Relaxed structures from a DFT study of these cases:
- Mo(C6H6)2 adsorbed on amorphous Ta2O5 with 4.7 OH per nm²
- the reaction O-H* + Mo(C6H6)2 → O-Mo(C6H6)(C6H6·H)* on amorphous Ta2O5 with 4.7 OH per nm²
- the reaction Mo(C6H6)2 → Mo(C6H6)* + C6H6 on amorphous Ta2O5 with 4.7 OH per nm²

They can include metastable forms and reference structures, such as a clean host or a free molecule. Learned potentials proposed many of the starting structures, and made any amorphous part.

A slab (C6H18MoO66Ta24), relaxed in r2SCAN+rVV10 with the first 49 atoms held:
115
Lattice="11.1278 0 0 -0.443 11.4116 0 0 0 32.5" pbc="T T F"
H 3.724 9.519 6
H 2.882 7.387 6.176
O 2.842 9.295 6.318
O 2.924 6.495 6.567
H 0.595 9.244 6.573
H 1.854 0.684 7.546
O 0.745 9.534 7.479
H 6.773 5.905 7.679
O 9.882 7.999 7.74
O 7.698 6.181 7.752
O 4.599 10.292 7.785
O 2.536 0.328 8.125
O 4.84 5.154 8.054
Ta 2.679 9.712 8.248
Ta 3.183 6.081 8.387
O 7.596 0.341 8.471
O 9.711 10.951 8.577
H 5.228 4.592 8.747
O 1.61 5.16 8.701
O 10.525 2.332 8.774
O 10.202 5.142 8.752
Ta 9.133 6.652 8.841
O 3.209 7.957 8.753
Ta 5.841 0.005 9.033
O 1.934 2.64 8.963
Ta 10.502 9.309 9.037
O 4.866 1.625 9.154
Ta 9.224 1.087 9.33
Ta 0.372 3.85 9.551
O 7.918 2.576 9.663
O 1.227 9.526 9.707
Ta 3.028 1.444 9.814
O 8.508 8.423 9.819
O 3.427 10.754 9.916
O -0.254 7.551 10.128
O 3.652 5.792 10.381
O 8.093 5.994 10.474
O 5.946 4.169 10.618
O 5.814 10.594 10.649
Ta 7.89 4.029 10.814
O 9.86 3.814 10.904
O 9.649 0.663 11.041
O 5.704 8.032 10.97
O 10.435 9.963 11.014
O 1.763 1.004 11.234
O 3.557 2.826 11.165
O 1.224 3.877 11.188
Ta 7.494 7.897 11.373
O 2.809 8.551 11.393
Ta 0.805 8.441 11.544
Ta 4.332 4.608 11.555
Ta 4.373 9.526 11.589
Ta 0.235 0.001 12.219
O 1.242 6.764 12.434
O 7.717 9.407 12.464
O 3.773 11.196 12.518
O -0.04 2.028 12.574
O 7.969 3.508 12.568
Ta 1.945 2.718 12.717
O 10.224 8.075 12.717
O 0.994 9.984 12.717
O 5.395 5.461 12.909
Ta 9.981 3.552 13.009
O 2.919 4.597 12.965
O 9.973 5.398 13.044
O 7.708 6.815 13
O 4.863 9.01 13.328
O 3.573 2.285 13.683
O 9.71 11.112 13.698
O 1.636 0.862 13.776
O 0.798 3.904 13.869
Ta 1.693 5.814 13.999
Ta 3.491 0.382 14.092
Ta 9.642 7.01 14.094
O 3.046 7.154 14.246
Ta 8.2 10.162 14.16
Ta 6.527 5.903 14.343
O 6.707 11.3 14.253
O 9.266 3.105 14.68
O 0.149 6.661 14.942
O 8.66 8.493 14.965
O 2.922 10.045 14.986
Ta 4.035 8.517 15.055
O 8.361 5.705 15.196
O 5.674 7.214 15.245
O 6.361 4.268 15.32
O 4.833 0.791 15.477
H 10.423 4.61 15.931
O 2.382 5.337 15.901
Ta 6.553 0.365 16.082
H 10.9 2.128 16.061
Ta 8.07 3.807 16.06
O 5.437 9.665 16.12
O 8.012 10.753 16.174
O 7.409 2.018 16.29
H 2.836 6.109 16.322
H 6.147 9.072 16.396
O 3.385 7.746 16.762
C 10.986 2.758 16.936
C 10.442 4.12 16.902
H 8.421 10.324 16.929
Mo 1.436 4.131 17.32
H 3.586 8.059 17.645
O 7.815 4.353 17.854
H 10.51 6.064 17.924
O 6.353 0.119 17.976
C 10.758 5.011 18.005
H 0.864 1.262 18.146
C 0.468 2.27 18.125
H 5.528 10.752 18.383
H 8.511 4.454 18.511
C 0.69 3.138 19.216
C 0.275 4.494 19.167
H 0.536 5.166 19.976
H 1.276 2.794 20.059

A slab (C6H18MoO66Ta24), relaxed in r2SCAN+rVV10 with the first 49 atoms held:
115
Lattice="11.1278 0 0 -0.443 11.4116 0 0 0 32.5" pbc="T T F"
H 3.724 9.519 6
H 2.882 7.387 6.176
O 2.842 9.295 6.318
O 2.924 6.495 6.567
H 0.595 9.244 6.573
H 1.854 0.684 7.546
O 0.745 9.534 7.479
H 6.773 5.905 7.679
O 9.882 7.999 7.74
O 7.698 6.181 7.752
O 4.599 10.292 7.785
O 2.536 0.328 8.125
O 4.84 5.154 8.054
Ta 2.679 9.712 8.248
Ta 3.183 6.081 8.387
O 7.596 0.341 8.471
O 9.711 10.951 8.577
H 5.228 4.592 8.747
O 1.61 5.16 8.701
O 10.525 2.332 8.774
O 10.202 5.142 8.752
Ta 9.133 6.652 8.841
O 3.209 7.957 8.753
Ta 5.841 0.005 9.033
O 1.934 2.64 8.963
Ta 10.502 9.309 9.037
O 4.866 1.625 9.154
Ta 9.224 1.087 9.33
Ta 0.372 3.85 9.551
O 7.918 2.576 9.663
O 1.227 9.526 9.707
Ta 3.028 1.444 9.814
O 8.508 8.423 9.819
O 3.427 10.754 9.916
O -0.254 7.551 10.128
O 3.652 5.792 10.381
O 8.093 5.994 10.474
O 5.946 4.169 10.618
O 5.814 10.594 10.649
Ta 7.89 4.029 10.814
O 9.86 3.814 10.904
O 9.649 0.663 11.041
O 5.704 8.032 10.97
O 10.435 9.963 11.014
O 1.763 1.004 11.234
O 3.557 2.826 11.165
O 1.224 3.877 11.188
Ta 7.494 7.897 11.373
O 2.809 8.551 11.393
Ta 4.312 4.6 11.544
Ta 0.794 8.396 11.586
Ta 4.357 9.522 11.56
Ta -0.204 11.39 12.218
O 7.646 9.403 12.494
O 3.822 11.228 12.514
O -0.05 2.036 12.606
O 8.004 3.504 12.594
O 1.325 6.841 12.593
Ta 1.915 2.753 12.712
O 10.18 8.055 12.681
O 1.003 9.969 12.717
O 2.856 4.668 12.841
O 5.36 5.433 12.931
Ta 9.996 3.592 13.018
O 9.945 5.416 13.022
O 7.663 6.823 13.016
O 4.768 8.939 13.298
O 1.699 0.886 13.744
O 9.723 11.015 13.662
O 3.547 2.425 13.763
O 0.8 3.939 13.877
Ta 3.561 0.463 14.073
Ta 9.638 7.038 14.115
O 7.402 0.278 14.167
Ta 1.807 5.812 14.168
Ta 8.142 10.199 14.178
Ta 6.488 5.907 14.34
O 9.37 3.211 14.826
H 3.637 3.966 14.85
O 2.891 7.306 14.764
O 0.128 6.645 14.931
O 8.713 8.531 14.995
O 3.061 10.198 15.049
Ta 4.139 8.634 15.112
O 8.327 5.71 15.182
O 4.996 0.929 15.332
O 6.317 4.254 15.329
O 3.252 4.767 15.279
O 5.58 7.138 15.291
O 6.09 9.688 15.397
Ta 6.683 0.448 15.981
Ta 8.045 3.829 16.005
H 6.422 9.17 16.142
O 8.213 10.967 16.152
H 10.658 4.977 16.339
O 7.409 2.103 16.52
H 8.497 10.414 16.884
Mo 2.297 4.56 17
H 0.073 2.63 17.085
O 4.198 8.676 17.081
C 0.156 4.814 17.203
H 0.612 6.931 17.391
C 0.501 3.484 17.595
H 4.317 7.846 17.554
O 5.698 11.096 17.635
O 8.408 4.427 17.745
H 5.168 10.288 17.742
C 0.806 5.944 17.788
H 9.273 4.662 18.109
C 1.443 3.309 18.648
C 1.796 5.746 18.794
H 1.777 2.312 18.903
C 2.073 4.428 19.245
H 2.322 6.591 19.218
H 2.883 4.265 19.944

A slab (H12O66Ta24), relaxed in r2SCAN+rVV10 with the first 49 atoms held:
102
Lattice="11.1278 0 0 -0.443 11.4116 0 0 0 32.5" pbc="T T F"
H 3.724 9.519 6
H 2.882 7.387 6.176
O 2.842 9.295 6.318
O 2.924 6.495 6.567
H 0.595 9.244 6.573
H 1.854 0.684 7.546
O 0.745 9.534 7.479
H 6.773 5.905 7.679
O 9.882 7.999 7.74
O 7.698 6.181 7.752
O 4.599 10.292 7.785
O 2.536 0.328 8.125
O 4.84 5.154 8.054
Ta 2.679 9.712 8.248
Ta 3.183 6.081 8.387
O 7.596 0.341 8.471
O 9.711 10.951 8.577
H 5.228 4.592 8.747
O 1.61 5.16 8.701
O 10.525 2.332 8.774
O 10.202 5.142 8.752
Ta 9.133 6.652 8.841
O 3.209 7.957 8.753
Ta 5.841 0.005 9.033
O 1.934 2.64 8.963
Ta 10.502 9.309 9.037
O 4.866 1.625 9.154
Ta 9.224 1.087 9.33
Ta 0.372 3.85 9.551
O 7.918 2.576 9.663
O 1.227 9.526 9.707
Ta 3.028 1.444 9.814
O 8.508 8.423 9.819
O 3.427 10.754 9.916
O -0.254 7.551 10.128
O 3.652 5.792 10.381
O 8.093 5.994 10.474
O 5.946 4.169 10.618
O 5.814 10.594 10.649
Ta 7.89 4.029 10.814
O 9.86 3.814 10.904
O 9.649 0.663 11.041
O 5.704 8.032 10.97
O 10.435 9.963 11.014
O 1.763 1.004 11.234
O 3.557 2.826 11.165
O 1.224 3.877 11.188
Ta 7.494 7.897 11.373
O 2.809 8.551 11.393
Ta 0.811 8.428 11.544
Ta 4.328 4.613 11.552
Ta 4.378 9.512 11.611
Ta -0.208 11.406 12.215
O 1.217 6.759 12.401
O 7.703 9.411 12.463
O 3.759 11.203 12.509
O -0.042 2.032 12.558
O 8.009 3.508 12.586
Ta 1.952 2.717 12.716
O 10.202 8.101 12.716
O 0.994 9.985 12.723
O 5.369 5.526 12.885
Ta 10.042 3.595 12.975
O 2.923 4.593 12.952
O 9.952 5.434 12.997
O 7.693 6.829 13.002
O 4.824 9.002 13.342
O 3.567 2.276 13.681
O 9.699 11.112 13.692
O 1.617 0.871 13.769
O 0.792 3.927 13.839
Ta 1.75 5.841 14.013
Ta 3.461 0.364 14.077
Ta 9.653 7.023 14.086
O 3.077 7.152 14.205
Ta 8.195 10.158 14.156
O 6.696 11.301 14.242
Ta 6.479 5.965 14.327
O 9.402 3.172 14.751
O 0.154 6.668 14.91
O 8.652 8.492 14.967
O 2.891 10.06 15.009
Ta 3.994 8.529 15.145
O 8.328 5.686 15.16
O 6.275 4.302 15.263
O 5.664 7.262 15.276
O 4.811 0.779 15.465
O 2.335 5.284 15.818
Ta 8.017 3.785 15.859
Ta 6.517 0.349 16.058
O 5.41 9.698 16.141
O 7.352 2.046 16.223
O 7.992 10.757 16.17
H 1.851 4.624 16.32
H 6.085 9.101 16.485
H 2.975 6.875 16.757
O 3.33 7.784 16.759
H 8.389 10.303 16.918
O 8.542 4.227 17.617
O 6.363 0.175 17.966
H 8.457 3.664 18.391
H 5.495 10.861 18.428

A slab (C12H24MoO66Ta24), relaxed in r2SCAN+rVV10 with the first 49 atoms held:
127
Lattice="11.1278 0 0 -0.443 11.4116 0 0 0 32.5" pbc="T T F"
H 3.724 9.519 6
H 2.882 7.387 6.176
O 2.842 9.295 6.318
O 2.924 6.495 6.567
H 0.595 9.244 6.573
H 1.854 0.684 7.546
O 0.745 9.534 7.479
H 6.773 5.905 7.679
O 9.882 7.999 7.74
O 7.698 6.181 7.752
O 4.599 10.292 7.785
O 2.536 0.328 8.125
O 4.84 5.154 8.054
Ta 2.679 9.712 8.248
Ta 3.183 6.081 8.387
O 7.596 0.341 8.471
O 9.711 10.951 8.577
H 5.228 4.592 8.747
O 1.61 5.16 8.701
O 10.525 2.332 8.774
O 10.202 5.142 8.752
Ta 9.133 6.652 8.841
O 3.209 7.957 8.753
Ta 5.841 0.005 9.033
O 1.934 2.64 8.963
Ta 10.502 9.309 9.037
O 4.866 1.625 9.154
Ta 9.224 1.087 9.33
Ta 0.372 3.85 9.551
O 7.918 2.576 9.663
O 1.227 9.526 9.707
Ta 3.028 1.444 9.814
O 8.508 8.423 9.819
O 3.427 10.754 9.916
O -0.254 7.551 10.128
O 3.652 5.792 10.381
O 8.093 5.994 10.474
O 5.946 4.169 10.618
O 5.814 10.594 10.649
Ta 7.89 4.029 10.814
O 9.86 3.814 10.904
O 9.649 0.663 11.041
O 5.704 8.032 10.97
O 10.435 9.963 11.014
O 1.763 1.004 11.234
O 3.557 2.826 11.165
O 1.224 3.877 11.188
Ta 7.494 7.897 11.373
O 2.809 8.551 11.393
Ta 0.818 8.429 11.538
Ta 4.331 4.612 11.552
Ta 4.376 9.521 11.609
Ta -0.211 11.405 12.217
O 1.229 6.732 12.364
O 7.722 9.407 12.465
O 3.755 11.216 12.506
O -0.051 2.028 12.551
O 7.999 3.514 12.588
Ta 1.941 2.717 12.711
O 10.238 8.098 12.732
O 1.001 9.988 12.715
O 5.379 5.494 12.903
Ta 10.03 3.582 12.987
O 2.921 4.598 12.954
O 9.968 5.431 12.975
O 7.704 6.835 12.997
O 4.822 9.029 13.345
O 3.548 2.292 13.704
O 9.702 11.109 13.699
O 1.609 0.875 13.766
O 0.783 3.923 13.822
Ta 1.732 5.845 13.988
Ta 3.457 0.372 14.078
Ta 9.659 6.996 14.07
O 3.01 7.236 14.159
Ta 8.204 10.143 14.165
O 6.694 11.264 14.243
Ta 6.475 5.975 14.35
O 9.415 3.171 14.752
O 0.17 6.619 14.933
O 8.68 8.474 14.973
O 2.855 10.078 15.023
O 8.335 5.699 15.125
Ta 3.962 8.547 15.125
O 5.646 7.298 15.256
O 6.237 4.412 15.406
O 4.795 0.782 15.463
H 3.219 4.588 15.727
O 2.47 5.195 15.731
Ta 8.029 3.797 15.895
Ta 6.511 0.351 16.052
O 7.314 2.03 16.171
O 5.364 9.703 16.166
O 7.988 10.74 16.178
H 0.392 3.43 16.339
H 6.049 9.097 16.473
H 3.017 6.813 16.65
O 3.313 7.74 16.742
H 8.376 10.295 16.935
H 10.109 7.304 17.019
H 9.753 1.867 17.161
C 0.272 3.226 17.399
O 8.625 4.185 17.534
H 0.036 1.119 17.866
C 10.576 2.053 17.852
H 1.857 4.56 17.92
O 6.375 0.178 17.973
H 7.903 6.655 17.951
C 10.021 6.952 18.035
C 1.102 3.876 18.29
H 1.031 7.075 18.431
H 5.492 10.835 18.369
C 8.767 6.66 18.607
Mo 10.162 4.819 18.842
C 0.064 6.807 18.836
C 10.04 2.417 19.208
H 9.089 2.003 19.525
C 0.859 3.77 19.693
C 8.629 6.108 19.904
C 10.852 3.033 20.147
C -0.089 6.459 20.204
H 7.661 5.82 20.289
H 1.529 4.236 20.4
C 9.8 5.992 20.71
H 0.798 6.35 20.815
H 10.586 3.06 21.197
H 9.725 5.633 21.728

A slab (C6H18MoO66Ta24), relaxed in r2SCAN+rVV10 with the first 49 atoms held:
115
Lattice="11.1278 0 0 -0.443 11.4116 0 0 0 32.5" pbc="T T F"
H 3.724 9.519 6
H 2.882 7.387 6.176
O 2.842 9.295 6.318
O 2.924 6.495 6.567
H 0.595 9.244 6.573
H 1.854 0.684 7.546
O 0.745 9.534 7.479
H 6.773 5.905 7.679
O 9.882 7.999 7.74
O 7.698 6.181 7.752
O 4.599 10.291 7.785
O 2.536 0.328 8.125
O 4.84 5.154 8.054
Ta 2.679 9.712 8.248
Ta 3.183 6.081 8.387
O 7.596 0.341 8.471
O 9.711 10.951 8.577
H 5.228 4.593 8.747
O 1.61 5.16 8.701
O 10.525 2.332 8.774
O 10.202 5.142 8.752
Ta 9.133 6.652 8.841
O 3.209 7.957 8.753
Ta 5.841 0.005 9.033
O 1.934 2.64 8.963
Ta 10.502 9.309 9.037
O 4.866 1.625 9.154
Ta 9.224 1.087 9.33
Ta 0.371 3.85 9.551
O 7.918 2.576 9.663
O 1.227 9.525 9.707
Ta 3.028 1.444 9.814
O 8.508 8.423 9.819
O 3.427 10.754 9.916
O -0.254 7.551 10.129
O 3.652 5.793 10.381
O 8.093 5.995 10.474
O 5.946 4.169 10.618
O 5.814 10.594 10.649
Ta 7.89 4.029 10.814
O 9.86 3.814 10.904
O 9.649 0.663 11.041
O 5.704 8.032 10.97
O 10.435 9.963 11.014
O 1.763 1.004 11.234
O 3.557 2.826 11.165
O 1.224 3.877 11.188
Ta 7.494 7.897 11.373
O 2.809 8.551 11.393
Ta 4.336 4.638 11.567
Ta 0.775 8.426 11.558
Ta 4.376 9.484 11.592
O 1.278 6.672 12.21
Ta -0.262 11.406 12.236
O 7.681 9.448 12.397
O -0.074 2.032 12.511
O 3.749 11.105 12.52
O 8.08 3.686 12.635
Ta 2.022 2.614 12.682
O 10.241 8.082 12.737
O 1.023 10.034 12.701
O 5.406 5.618 12.817
Ta 10.127 3.604 12.981
O 2.966 4.507 12.981
O 7.785 6.831 12.986
O 4.799 8.876 13.334
O 10.43 5.437 13.423
O 3.564 2.081 13.624
O 9.613 11.127 13.678
O 1.5 0.839 13.781
Ta 1.537 5.714 13.806
O 0.906 3.734 13.877
Ta 3.286 0.143 14.048
Ta 8.066 10.195 14.109
O 3.093 6.804 14.229
O 6.466 11.201 14.175
Ta 6.538 5.999 14.277
Ta 9.777 7.142 14.318
O 0.553 7.316 14.637
O 9.433 3.055 14.689
O 2.796 9.812 14.849
O 8.479 8.535 14.866
Ta 3.924 8.273 15.007
O 6.243 4.281 15.054
O 8.341 5.619 15.139
O 5.64 7.187 15.338
O 4.526 0.597 15.499
Ta 7.936 3.657 15.679
O 1.354 5.42 15.829
O 7.126 1.965 15.919
Ta 6.288 0.247 15.985
O 7.791 10.754 16.126
H 1.204 4.536 16.171
O 5.208 9.602 16.164
H 5.929 9.031 16.456
O 2.906 7.799 16.646
Mo 0.377 7.244 16.678
H 9.961 9.783 16.841
H 8.178 10.322 16.894
H 8.53 7.658 16.956
H 2.847 8.473 17.33
C 10.258 8.919 17.418
O 8.288 3.89 17.52
C 9.475 7.718 17.475
O 6.264 0.261 17.907
H 0.991 9.831 18.044
H 9.386 5.641 18.096
C 9.967 6.549 18.119
C 0.372 8.944 18.102
H 7.968 3.27 18.182
H 5.614 10.979 18.533
C 0.092 6.587 18.794
C 0.809 7.805 18.837
H 1.814 7.797 19.245
H 0.482 5.703 19.278

A slab (C6H18MoO66Ta24), relaxed in r2SCAN+rVV10 with the first 49 atoms held:
115
Lattice="11.1278 0 0 -0.443 11.4116 0 0 0 32.5" pbc="T T F"
H 3.724 9.519 6
H 2.882 7.387 6.176
O 2.842 9.295 6.318
O 2.924 6.495 6.567
H 0.595 9.244 6.573
H 1.854 0.684 7.546
O 0.745 9.534 7.479
H 6.773 5.905 7.679
O 9.882 7.999 7.74
O 7.698 6.181 7.752
O 4.599 10.292 7.785
O 2.536 0.328 8.125
O 4.84 5.154 8.054
Ta 2.679 9.712 8.248
Ta 3.183 6.081 8.387
O 7.596 0.341 8.471
O 9.711 10.951 8.577
H 5.228 4.592 8.747
O 1.61 5.16 8.701
O 10.525 2.332 8.774
O 10.202 5.142 8.752
Ta 9.133 6.652 8.841
O 3.209 7.957 8.753
Ta 5.841 0.005 9.033
O 1.934 2.64 8.963
Ta 10.502 9.309 9.037
O 4.866 1.625 9.154
Ta 9.224 1.087 9.33
Ta 0.372 3.85 9.551
O 7.918 2.576 9.663
O 1.227 9.526 9.707
Ta 3.028 1.444 9.814
O 8.508 8.423 9.819
O 3.427 10.754 9.916
O -0.254 7.551 10.129
O 3.652 5.792 10.381
O 8.093 5.994 10.474
O 5.946 4.169 10.618
O 5.814 10.594 10.649
Ta 7.89 4.029 10.814
O 9.86 3.814 10.904
O 9.649 0.663 11.041
O 5.704 8.032 10.97
O 10.435 9.963 11.014
O 1.763 1.004 11.234
O 3.557 2.826 11.165
O 1.224 3.877 11.188
Ta 7.494 7.897 11.373
O 2.809 8.551 11.393
Ta 4.325 4.625 11.562
Ta 0.778 8.433 11.553
Ta 4.38 9.478 11.609
Ta -0.235 11.399 12.233
O 1.296 6.713 12.295
O 7.664 9.451 12.408
O -0.035 2.023 12.53
O 8.075 3.689 12.626
O 3.774 11.115 12.557
Ta 2.028 2.628 12.701
O 10.219 8.052 12.701
O 0.999 9.996 12.719
O 5.404 5.545 12.843
Ta 10.127 3.595 12.958
O 2.947 4.551 12.983
O 7.775 6.82 12.98
O 4.796 8.857 13.33
O 10.431 5.416 13.352
O 3.597 2.145 13.647
O 9.643 11.124 13.673
O 1.582 0.828 13.781
O 0.913 3.738 13.907
Ta 1.515 5.73 13.862
Ta 3.394 0.217 14.107
Ta 8.07 10.244 14.103
Ta 9.641 7.127 14.244
O 6.568 11.369 14.205
Ta 6.536 5.923 14.291
O 3.002 6.873 14.377
O 9.414 2.992 14.634
O 0.381 7.19 14.759
O 8.467 8.563 14.862
O 2.848 9.874 14.942
O 8.389 5.607 15.057
Ta 3.969 8.334 15.084
O 6.308 4.287 15.23
O 5.686 7.178 15.277
O 4.66 0.685 15.524
Ta 8.065 3.66 15.759
O 1.34 5.403 15.962
O 5.372 9.651 16.03
Ta 6.409 0.311 16.075
O 7.901 10.81 16.13
O 7.256 2.013 16.252
H 1.35 4.509 16.314
H 6.009 9.071 16.464
Mo 0.084 7.011 16.749
H 10.253 9.814 16.688
O 3.471 7.824 16.883
H 8.298 10.366 16.886
H 3.13 6.941 17.066
H 8.432 8.088 17.123
O 8.91 4.173 17.333
H 9.511 4.978 17.315
C 10.408 8.976 17.355
C 9.391 8.014 17.618
H 1.372 9.452 17.706
O 6.254 0.072 17.961
C 0.554 8.79 17.956
C 9.658 6.861 18.403
H 5.426 10.753 18.448
H 8.857 6.17 18.625
C 0.8 7.664 18.786
C -0.181 6.665 18.978
H 1.814 7.492 19.125
H 0.021 5.792 19.584

A slab (C12H24MoO66Ta24), relaxed in r2SCAN+rVV10 with the first 49 atoms held:
127
Lattice="11.1278 0 0 -0.443 11.4116 0 0 0 32.5" pbc="T T F"
H 3.724 9.519 6
H 2.882 7.387 6.176
O 2.842 9.295 6.318
O 2.924 6.495 6.567
H 0.595 9.244 6.573
H 1.854 0.684 7.546
O 0.745 9.534 7.479
H 6.773 5.905 7.679
O 9.882 7.999 7.74
O 7.698 6.181 7.752
O 4.599 10.291 7.785
O 2.536 0.328 8.125
O 4.84 5.154 8.054
Ta 2.679 9.712 8.248
Ta 3.183 6.081 8.387
O 7.596 0.341 8.471
O 9.711 10.951 8.577
H 5.228 4.593 8.747
O 1.61 5.16 8.701
O 10.525 2.332 8.774
O 10.202 5.142 8.752
Ta 9.133 6.652 8.841
O 3.209 7.957 8.753
Ta 5.841 0.005 9.033
O 1.934 2.64 8.963
Ta 10.502 9.309 9.037
O 4.866 1.625 9.154
Ta 9.224 1.087 9.33
Ta 0.371 3.85 9.551
O 7.918 2.576 9.663
O 1.227 9.525 9.707
Ta 3.028 1.444 9.814
O 8.508 8.423 9.819
O 3.427 10.754 9.916
O -0.254 7.551 10.129
O 3.652 5.793 10.381
O 8.093 5.995 10.474
O 5.946 4.169 10.618
O 5.814 10.594 10.649
Ta 7.89 4.029 10.814
O 9.86 3.814 10.904
O 9.649 0.663 11.041
O 5.704 8.032 10.97
O 10.435 9.963 11.014
O 1.763 1.004 11.234
O 3.557 2.826 11.165
O 1.224 3.877 11.188
Ta 7.494 7.897 11.373
O 2.809 8.551 11.393
Ta 4.33 4.604 11.542
Ta 0.832 8.48 11.516
Ta 4.39 9.517 11.638
Ta 0.225 0.01 12.224
O 1.256 6.723 12.321
O 7.731 9.389 12.483
O 3.761 11.23 12.501
O -0.056 2.031 12.559
O 8.009 3.539 12.595
Ta 1.956 2.696 12.725
O 1.014 10.005 12.703
O 10.303 8.093 12.769
O 5.402 5.492 12.864
Ta 10.043 3.597 12.983
O 2.948 4.593 12.978
O 9.998 5.441 12.99
O 7.748 6.827 12.999
O 4.819 9.01 13.339
O 3.527 2.29 13.737
O 9.703 11.095 13.694
O 1.608 0.863 13.751
O 0.8 3.919 13.827
Ta 1.696 5.863 13.88
Ta 3.46 0.328 14.091
Ta 9.674 7.017 14.104
Ta 8.198 10.153 14.189
O 6.721 11.31 14.236
Ta 6.522 5.931 14.295
O 2.975 7.105 14.361
O 9.415 3.176 14.759
O 0.186 6.594 14.938
O 8.69 8.478 14.986
O 2.887 10.06 14.996
O 8.352 5.682 15.163
O 5.625 7.182 15.205
Ta 4.011 8.499 15.245
O 6.312 4.274 15.267
O 4.841 0.786 15.43
Ta 8.042 3.766 15.899
H 3.19 4.432 15.856
O 2.371 4.944 15.891
Ta 6.531 0.337 16.064
O 5.515 9.696 16.074
O 8.045 10.788 16.181
O 7.379 2.03 16.263
H 2.457 5.584 16.639
O 3.485 7.999 16.895
H 0.503 8.411 16.854
H 5.799 9.208 16.863
H 8.402 10.29 16.921
H 0.38 5.967 17.3
H 5.731 5.334 17.391
H 7.017 7.467 17.541
O 8.621 4.247 17.615
C 0.65 8.048 17.867
O 6.265 0.137 17.951
H 8.459 5.037 18.141
C 0.693 6.649 18.081
C 5.5 6.057 18.167
C 6.209 7.258 18.234
H 5.288 10.9 18.416
Mo 2.694 7.44 18.679
H 1.158 10.017 18.651
C 1.098 8.955 18.858
H 4.064 4.744 19.065
C 4.485 5.744 19.073
C 5.8 8.197 19.189
H 6.318 9.151 19.266
C 1.029 6.153 19.389
H 1.017 5.086 19.584
C 4.139 6.638 20.143
C 4.774 7.924 20.093
C 1.401 8.447 20.17
C 1.243 7.073 20.443
H 4.555 8.644 20.873
H 1.692 9.13 20.959
H 3.737 6.258 21.074
H 1.501 6.698 21.427
